Relaxed surfaces of Pd2Si (P-62m)

Miller indices refer to the conventional cell with roughly a = 6.5 Å, c = 3.5 Å. A slab's termination, or an adsorbate's site, needn't be the most stable one. Unless it was free, the lattice is the bulk crystal's, which may come from another functional.

A (11-21) slab (30 Pd and 15 Si atoms), relaxed in r2SCAN with the first 13 atoms held:
45
Lattice="7.3554 0 0 -1.1654 7.2625 0 0 0 24.979" pbc="T T F"
Si 6.19 1.509 10.706
Si 0.51 6.351 10.706
Si 4.187 4.913 11.895
Pd 2.598 3.048 11.964
Pd 0.79 0.927 12.401
Pd 5.439 0.034 12.455
Pd -0.828 5.375 12.455
Pd 5.305 2.827 12.831
Pd 1.951 5.686 12.831
Si 3.35 1.054 13.084
Si 0.51 3.474 13.084
Pd 4.273 5.014 14.342
Si 5.862 6.878 14.273
Si 0.73 0.856 7.245
Pd 5.399 6.335 7.214
Pd 3.059 1.364 7.662
Pd 0.862 3.236 7.662
Pd 3.628 4.256 7.736
Pd 5.892 1.596 8.238
Si 6.129 4.273 8.193
Pd 0.642 6.071 8.238
Si 3.248 6.729 8.193
Si 2.526 2.964 9.443
Pd 0.956 1.121 9.649
Pd 5.332 6.256 10.033
Pd 4.877 3.432 10.095
Pd 2.616 5.359 10.095
Pd 3.684 0.883 10.405
Pd 0.288 3.777 10.405
Pd 2.479 2.908 14.746
Pd 2.007 0.111 14.862
Pd -0.208 1.999 14.862
Pd 4.807 0.472 15.099
Pd -0.295 4.821 15.099
Si 4.947 2.982 15.527
Si 2.161 5.357 15.527
Pd 5.786 6.789 16.761
Si 1.176 1.379 16.931
Pd 3.485 1.837 17.162
Pd 1.262 3.732 17.162
Pd 3.976 4.665 17.187
Pd 6.228 2.218 17.478
Si 6.443 4.606 17.512
Pd 1.203 6.501 17.478
Si 3.527 7.092 17.512

A (10-10) slab (18 Pd and 9 Si atoms), relaxed in r2SCAN:
27
Lattice="3.5099 0 0 0 6.4639 0 0 0 29.8832" pbc="T T F"
Pd 1.755 1.557 7.334
Si 0 6.417 7.592
Pd 0 4.028 7.795
Si 1.755 3.242 9.251
Pd 1.755 5.763 9.252
Pd 0 1.553 9.471
Pd 0 4.15 10.781
Si 0 0.024 11.258
Pd 1.755 2.108 11.617
Pd 1.755 5.25 12.721
Si 0 3.288 13.065
Pd 0 0.905 13.47
Si 1.755 0.049 14.942
Pd 1.755 2.604 14.942
Pd 0 4.805 14.942
Pd 0 0.905 16.413
Si 0 3.288 16.818
Pd 1.755 5.25 17.163
Pd 1.755 2.108 18.267
Si 0 0.024 18.625
Pd 0 4.15 19.103
Pd 0 1.553 20.412
Si 1.755 3.242 20.633
Pd 1.755 5.763 20.631
Pd 0 4.028 22.088
Si 0 6.417 22.292
Pd 1.755 1.557 22.549

A (20-21) slab (60 Pd and 30 Si atoms), relaxed in r2SCAN:
90
Lattice="6.4639 0 0 0 17.9572 0 0 0 25.2218" pbc="T T F"
Pd 1.705 0.139 7.306
Pd 1.183 15.289 7.875
Si 3.297 4.021 8.121
Pd 4.364 6.237 8.082
Pd 5.55 17.07 8.144
Si 6.357 1.346 8.198
Pd 5.643 3.68 8.207
Si 3.095 10.3 8.239
Pd 2.251 12.579 8.222
Si 6.436 13.244 8.186
Pd 2.351 8.076 8.272
Pd 3.941 1.359 8.387
Si 0.024 7.711 8.547
Pd 0.596 10.157 8.478
Si 3.21 16.759 8.523
Pd 4.431 14.496 8.636
Pd 1.46 5.482 8.778
Pd 1.668 2.674 9.23
Pd 4.867 11.729 9.178
Pd 4.654 8.939 9.682
Si 6.401 15.68 9.903
Pd 1.156 17.873 10.022
Si 3.254 6.764 10.118
Si 0.074 4.116 10.383
Pd 5.701 6.395 10.438
Si 3.233 13.066 10.377
Pd 2.329 15.313 10.366
Pd 5.649 1.815 10.532
Pd 2.45 10.728 10.541
Pd 3.943 3.998 10.558
Pd 0.679 12.888 10.584
Si 3.226 1.567 10.747
Si 6.416 10.536 10.743
Pd 4.403 17.225 10.751
Pd 1.389 8.198 10.989
Pd 4.976 14.481 11.412
Pd 1.76 5.47 11.598
Pd 1.325 2.722 12.104
Pd 4.572 11.74 12.096
Si 0.072 0.43 12.231
Si 3.268 9.347 12.275
Pd 2.449 0.184 12.544
Pd 5.652 9.148 12.511
Si 3.278 15.844 12.539
Pd 3.939 6.876 12.599
Pd 0.707 15.823 12.623
Pd 5.681 4.558 12.678
Si 0.046 6.856 12.682
Pd 2.42 13.551 12.711
Si 0.036 13.353 12.947
Si 3.304 4.313 12.991
Pd 4.557 2.021 13.118
Pd 1.34 10.959 13.126
Pd 4.992 17.23 13.624
Pd 1.744 8.218 13.81
Pd 4.621 14.501 14.232
Si 6.458 3.175 14.475
Pd 1.172 5.475 14.471
Si 3.184 12.164 14.479
Pd 3.911 9.811 14.638
Pd 0.711 0.744 14.664
Pd 2.417 2.927 14.689
Pd 5.682 11.972 14.68
Si 3.306 0.626 14.839
Si 0.001 9.634 14.845
Pd 2.469 16.304 14.784
Pd 5.561 7.387 14.855
Si 0.022 15.935 15.104
Pd 4.388 4.826 15.2
Si 3.169 7.02 15.319
Pd 1.422 13.76 15.539
Pd 4.9 2.069 15.992
Pd 1.635 10.971 16.043
Pd 4.691 17.217 16.444
Pd 1.199 8.203 16.586
Si 6.442 5.941 16.699
Pd 3.828 12.543 16.744
Si 3.256 14.989 16.675
Pd 0.709 3.383 16.835
Pd 2.411 1.062 17.015
Si 3.125 3.396 17.024
Si 3.204 9.456 17.036
Pd 5.483 10.121 17
Si 6.327 12.4 16.983
Pd 5.583 14.624 16.95
Si 0.066 0.721 17.101
Pd 2.318 5.63 17.078
Pd 1.132 16.463 17.139
Pd 4.415 7.411 17.346
Pd 4.937 4.603 17.916

A (21-31) slab (36 Pd and 18 Si atoms), relaxed in r2SCAN with the first 23 atoms held:
54
Lattice="7.3554 0 0 0.5095 9.529 0 0 0 24.9031" pbc="T T F"
Pd 5.305 4.454 10.432
Pd 0.79 2.507 10.489
Si 0.51 5.144 10.515
Pd 5.439 1.656 10.764
Si 5.862 8.737 10.817
Si 3.35 2.8 11.119
Pd 0.847 9.324 11.244
Pd 4.273 6.949 11.349
Pd 3.116 0.19 11.53
Pd 6.98 6.951 12.244
Pd 2.465 5.003 12.301
Si 2.184 7.64 12.327
Si 7.028 1.704 12.629
Pd 7.113 4.152 12.576
Si 5.025 5.296 12.931
Pd 2.013 2.291 13.056
Pd 5.948 9.445 13.161
Pd 4.791 2.686 13.342
Si 3.35 0.608 14.139
Pd 4.14 7.499 14.113
Pd 1.3 9.447 14.056
Si 1.347 4.2 14.441
Pd 1.433 6.648 14.388
Si 2.317 3.629 7.336
Pd 2.429 6.115 7.318
Pd 4.651 4.224 7.622
Pd 0.854 1.822 7.669
Si 0.791 7.787 7.801
Pd 7.488 4.436 8.242
Si 6.051 2.492 8.547
Pd 6.377 0.021 8.701
Pd 3.443 1.908 8.789
Si 4.255 6.204 8.914
Pd 4.203 8.583 8.933
Si 1.632 0.231 9.22
Pd 6.522 6.838 9.352
Pd 2.63 4.477 9.591
Pd 1.941 7.141 9.87
Pd 3.658 4.773 14.828
Si 6.657 7.822 14.809
Pd 7.086 2.439 14.899
Pd 6.458 5.328 15.019
Pd 2.386 2.428 15.909
Si 4.761 2.79 15.942
Pd 5.479 0.435 16.053
Pd 3.161 9.174 16.195
Si 2.986 6.745 16.376
Si 0.52 0.773 16.544
Pd 5.298 7.29 16.723
Pd 1.399 4.964 16.76
Pd 0.714 7.86 16.786
Pd 6.617 2.97 17.449
Pd 4.31 4.712 17.398
Si 6.568 5.433 17.502

A (21-31) slab (36 Pd and 18 Si atoms), relaxed in r2SCAN with the first 21 atoms held:
54
Lattice="7.3554 0 0 0.5095 9.529 0 0 0 25.1782" pbc="T T F"
Pd 6.98 6.951 10.707
Pd 2.465 5.003 10.764
Si 2.184 7.64 10.79
Pd 7.113 4.152 11.039
Si 7.028 1.704 11.092
Si 5.025 5.296 11.394
Pd 2.013 2.291 11.519
Pd 5.948 9.445 11.624
Pd 4.791 2.686 11.805
Pd 1.3 9.447 12.519
Si 3.35 0.608 12.602
Pd 4.14 7.499 12.576
Si 1.347 4.2 12.904
Pd 1.433 6.648 12.851
Si 6.7 7.792 13.206
Pd 3.687 4.788 13.331
Pd 7.113 2.412 13.436
Pd 6.466 5.182 13.617
Pd 2.465 2.414 14.331
Pd 5.305 0.466 14.388
Si 5.025 3.104 14.414
Pd 7.242 9.353 7.283
Pd 4.2 8.599 7.444
Si 4.066 6.19 7.583
Si 1.632 0.227 7.876
Pd 6.403 6.76 7.882
Pd 2.548 4.432 7.991
Pd 1.879 7.12 8.378
Pd 0.95 2.355 8.942
Si 0.403 5.025 8.864
Pd 5.164 4.48 9.041
Pd 5.474 1.66 9.197
Si 5.884 8.765 9.175
Si 3.373 2.778 9.503
Pd 0.826 9.307 9.818
Pd 4.289 7.018 9.868
Pd 3.133 0.241 9.951
Pd 3.11 9.152 14.647
Si 3.026 6.677 14.773
Si 0.504 0.785 15.074
Pd 5.323 7.319 15.096
Pd 1.453 4.902 15.328
Pd 0.795 7.657 15.43
Pd 4.294 4.881 16.075
Pd 6.898 3.077 16.241
Si 6.596 5.478 16.162
Pd 4.226 2.099 16.464
Si 2.002 2.995 16.668
Si 4.712 9.211 16.661
Pd 6.472 0.421 16.95
Pd 1.936 0.643 17.146
Pd 3.153 7.412 17.065
Pd 6.229 7.332 17.624
Si 1.052 8.279 17.8

A (20-21) slab (30 Pd and 15 Si atoms), relaxed in r2SCAN with the first 16 atoms held:
45
Lattice="6.4639 0 0 3.232 8.9786 0 0 0 24.593" pbc="T T F"
Pd 3.919 4.116 10.423
Si 6.464 4.116 10.423
Pd 5.609 6.412 10.359
Pd 5.609 1.821 10.486
Si 3.232 1.581 10.787
Pd 7.736 8.234 10.888
Pd 8.174 5.488 11.517
Pd 1.272 2.742 12.145
Si 6.464 0.417 12.246
Pd 2.377 0.177 12.547
Pd 3.919 6.861 12.611
Si 6.464 6.861 12.611
Pd 5.609 4.565 12.675
Si 3.232 4.325 12.976
Pd 4.504 2 13.076
Pd 8.174 8.233 13.705
Pd 1.637 0.028 7.296
Pd 4.278 6.189 7.953
Si 3.221 4.017 8.067
Si 6.336 1.329 8.193
Pd 5.593 3.64 8.191
Pd 8.744 8.082 8.211
Pd 3.867 1.314 8.401
Si 6.421 7.762 8.538
Pd 7.81 5.466 8.712
Pd 1.636 2.688 9.274
Si 3.171 6.7 10.001
Pd 4.379 8.918 10.022
Pd 7.719 5.492 14.328
Si 6.39 3.166 14.464
Pd 0.65 0.804 14.651
Pd 2.419 2.971 14.701
Si 3.217 0.624 14.848
Pd 5.594 7.343 14.815
Si 3.183 6.912 15.149
Pd 4.62 4.76 15.539
Pd 4.84 1.98 16.013
Pd 7.762 8.171 16.5
Si 6.452 5.949 16.671
Pd 7.042 3.491 16.759
Pd 2.274 1.101 17.013
Si 3.084 3.382 17.007
Pd 2.316 5.594 16.986
Si 6.44 0.562 17.062
Pd 4.334 7.406 17.197

A (10-11) slab (48 Pd and 24 Si atoms), relaxed in r2SCAN:
72
Lattice="6.4639 0 0 0 13.2146 0 0 0 26.1749" pbc="T T F"
Pd 1.74 0.07 7.319
Pd 1.345 2.885 7.698
Pd 4.48 9.495 7.683
Pd 5.594 12.033 7.993
Pd 2.469 5.419 8.071
Si 3.245 11.7 8.187
Si 0.177 5.1 8.293
Si 6.393 0.989 8.518
Si 3.227 7.601 8.538
Pd 3.92 0.972 8.695
Pd 0.646 7.489 8.723
Si 3.237 3.407 9.139
Si 6.409 10.062 9.083
Pd 5.582 3.184 9.311
Pd 2.273 9.735 9.268
Pd 4.752 5.832 9.572
Pd 1.21 12.231 9.853
Pd 1.672 1.782 10.169
Pd 4.918 8.529 10.191
Pd 4.372 11.321 10.412
Pd 1.385 4.573 10.507
Pd 5.598 0.632 10.874
Pd 2.448 7.161 10.858
Si 3.22 0.265 11.114
Si 0.028 6.938 11.096
Pd 3.889 2.831 11.573
Si 6.457 2.789 11.601
Pd 0.71 9.352 11.62
Si 3.173 9.386 11.606
Si 3.239 5.298 12.148
Si 6.441 11.939 12.071
Pd 5.618 4.996 12.226
Pd 2.336 11.57 12.333
Pd 1.194 0.895 12.822
Pd 4.491 7.528 12.812
Pd 4.93 10.352 13.011
Pd 1.698 3.713 13.164
Pd 1.259 6.537 13.363
Pd 4.426 13.17 13.353
Pd 5.568 2.495 13.842
Pd 2.386 9.069 13.949
Si 0.008 8.767 14.027
Si 3.209 2.126 14.104
Pd 3.942 4.714 14.555
Si 6.405 4.68 14.569
Pd 0.657 11.234 14.601
Si 3.225 11.276 14.574
Si 6.452 0.586 15.061
Si 3.26 7.128 15.079
Pd 2.366 0.219 15.301
Pd 5.68 6.904 15.317
Pd 4.617 9.493 15.668
Pd 1.14 2.744 15.763
Pd 1.686 5.536 15.984
Pd 4.904 12.283 16.006
Pd 4.442 1.834 16.322
Pd 1.52 8.233 16.603
Pd 5.504 4.33 16.906
Pd 2.35 10.881 16.864
Si 0.006 10.659 17.036
Si 3.177 4.003 17.092
Pd 3.878 6.576 17.452
Pd 0.688 13.093 17.48
Si 6.459 6.465 17.637
Si 3.161 13.076 17.657
Si 3.409 8.965 17.882
Si 0.013 2.365 17.987
Pd 5.701 8.646 18.104
Pd 2.362 2.032 18.182
Pd 1.248 4.571 18.492
Pd 4.577 11.18 18.477
Pd 4.972 0.78 18.856

A (10-11) slab (24 Pd and 12 Si atoms), relaxed in r2SCAN with the first 14 atoms held:
36
Lattice="6.4639 0 0 3.232 6.6073 0 0 0 25.8587" pbc="T T F"
Pd 5.609 0.61 10.901
Si 3.232 0.284 11.105
Pd 3.919 2.797 11.601
Si 6.464 2.797 11.601
Si 3.232 5.31 12.096
Pd 5.609 4.984 12.301
Pd 1.272 0.93 12.771
Pd 8.174 3.729 13.087
Pd 7.736 6.528 13.404
Pd 5.609 2.474 13.874
Si 3.232 2.148 14.079
Pd 3.919 4.661 14.574
Si 6.464 4.661 14.574
Si 6.464 0.567 15.07
Pd 1.737 0.057 7.306
Pd 7.789 2.851 7.673
Pd 8.838 5.4 8.019
Si 6.497 5.134 8.244
Si 6.397 0.968 8.526
Pd 3.923 0.958 8.697
Si 3.214 3.422 9.105
Pd 5.57 3.161 9.284
Pd 4.475 5.649 9.848
Pd 1.681 1.828 10.156
Pd 7.719 4.65 10.449
Pd 2.424 0.268 15.298
Pd 7.745 2.811 15.703
Pd 8.155 5.588 16.016
Pd 4.72 1.681 16.583
Pd 5.527 4.334 16.881
Si 3.21 4.029 17.063
Pd 0.65 0.008 17.435
Si 6.46 6.48 17.629
Si 6.605 2.399 17.929
Pd 2.457 2.041 18.148
Pd 7.73 4.559 18.484

A (11-22) slab (42 Pd and 21 Si atoms), relaxed in r2SCAN with the first 24 atoms held:
63
Lattice="7.3554 0 0 0 11.1959 0 0 0 24.8669" pbc="T T F"
Pd 6.942 4.117 10.543
Pd 6.942 7.079 10.543
Si 2.512 0 10.951
Si 6.19 1.866 10.951
Si 6.19 9.33 10.951
Pd 1.908 5.598 11.279
Pd 1.394 2.204 11.558
Pd 1.394 8.992 11.558
Pd 4.687 5.598 11.767
Pd 4.101 1.481 12.085
Pd 4.101 9.715 12.085
Si 3.35 3.732 12.493
Si 7.028 5.598 12.493
Si 3.35 7.464 12.493
Pd 6.423 0 12.821
Pd 5.909 3.394 13.1
Pd 5.909 7.802 13.1
Pd 1.847 0 13.309
Pd 1.261 4.117 13.627
Pd 1.261 7.079 13.627
Si 4.187 0 14.035
Si 0.51 1.866 14.035
Si 0.51 9.33 14.035
Pd 3.583 5.598 14.363
Pd 5.846 0 7.327
Pd 5.341 4.105 7.586
Pd 5.341 7.091 7.586
Si 0.803 0 7.853
Si 4.797 1.942 8.236
Si 4.797 9.254 8.236
Pd 0.278 5.598 8.304
Pd 7.209 2.189 8.493
Pd 7.209 9.007 8.493
Pd 3.013 5.598 8.644
Pd 2.511 1.475 8.893
Pd 2.511 9.721 8.893
Si 1.644 3.744 9.273
Si 1.644 7.452 9.273
Si 5.311 5.598 9.383
Pd 4.732 0 9.794
Pd 4.114 3.451 10.073
Pd 4.114 7.745 10.073
Pd 0.197 0 10.239
Pd 3.144 2.25 14.576
Pd 3.144 8.946 14.576
Pd 6.377 5.598 14.805
Pd 5.799 1.46 15.161
Pd 5.799 9.736 15.161
Si 5.047 3.738 15.695
Si 1.256 5.598 15.712
Si 5.047 7.458 15.695
Pd 0.227 3.354 16.125
Pd 0.227 7.842 16.125
Pd 0.601 0 16.256
Pd 3.347 0 16.329
Pd 2.855 4.155 16.683
Pd 2.855 7.04 16.683
Si 2.072 1.94 16.852
Si 2.072 9.256 16.852
Si 5.69 0 17.142
Pd 5.169 5.598 17.216
Pd 4.589 2.145 17.504
Pd 4.589 9.051 17.504

A (11-20) slab (24 Pd and 12 Si atoms), relaxed in r2SCAN with the first 15 atoms held:
36
Lattice="3.5099 0 0 0 11.1959 0 0 0 26.5413" pbc="T T F"
Si 1.755 0 11.227
Si 0 3.732 11.227
Si 0 7.464 11.227
Pd 1.755 5.598 11.914
Pd 1.755 2.204 12.499
Pd 1.755 8.992 12.499
Pd 0 0 12.937
Pd 0 4.117 13.604
Pd 0 7.079 13.604
Si 0 1.866 14.459
Si 1.755 5.598 14.459
Si 0 9.33 14.459
Pd 1.755 0 15.146
Pd 1.755 3.394 15.731
Pd 1.755 7.802 15.731
Pd 0 4.091 7.219
Pd 0 7.105 7.219
Si 1.755 5.598 7.9
Si 0 1.834 8.049
Si 0 9.362 8.049
Pd 1.755 0 8.584
Pd 1.755 3.397 9.31
Pd 1.755 7.799 9.31
Pd 0 5.598 9.693
Pd 0 1.457 10.394
Pd 0 9.739 10.394
Pd 0 5.598 16.155
Pd 0 1.471 16.801
Pd 0 9.725 16.801
Si 1.755 0 17.74
Si 0 3.804 17.805
Si 0 7.392 17.805
Pd 1.755 5.598 18.351
Pd 1.755 2.473 18.692
Pd 1.755 8.723 18.692
Pd 0 0 19.282

A (0001) slab (18 Pd and 9 Si atoms), relaxed in r2SCAN with the first 9 atoms held:
27
Lattice="6.4639 0 0 -3.232 5.5979 0 0 0 23.0548" pbc="T T F"
Pd 1.71 0 10.65
Pd -0.855 1.481 10.65
Si 3.232 1.866 10.65
Si 0 3.732 10.65
Pd 2.377 4.117 10.65
Si 0 0 12.405
Pd 3.919 0 12.405
Pd 1.272 2.204 12.405
Pd -1.96 3.394 12.405
Pd 1.778 0 7.16
Pd -0.889 1.539 7.16
Pd 2.343 4.058 7.16
Si 3.232 1.866 7.443
Si 0 3.732 7.443
Si 0 0 8.813
Pd 3.952 0 8.884
Pd 1.256 2.176 8.884
Pd -1.976 3.422 8.884
Pd 1.73 0 14.149
Pd -0.865 1.498 14.149
Pd 2.367 4.1 14.149
Si 3.232 1.866 14.371
Si 0 3.732 14.371
Pd 4.002 0 15.815
Pd 1.231 2.132 15.815
Pd -2.001 3.466 15.815
Si 0 0 15.9
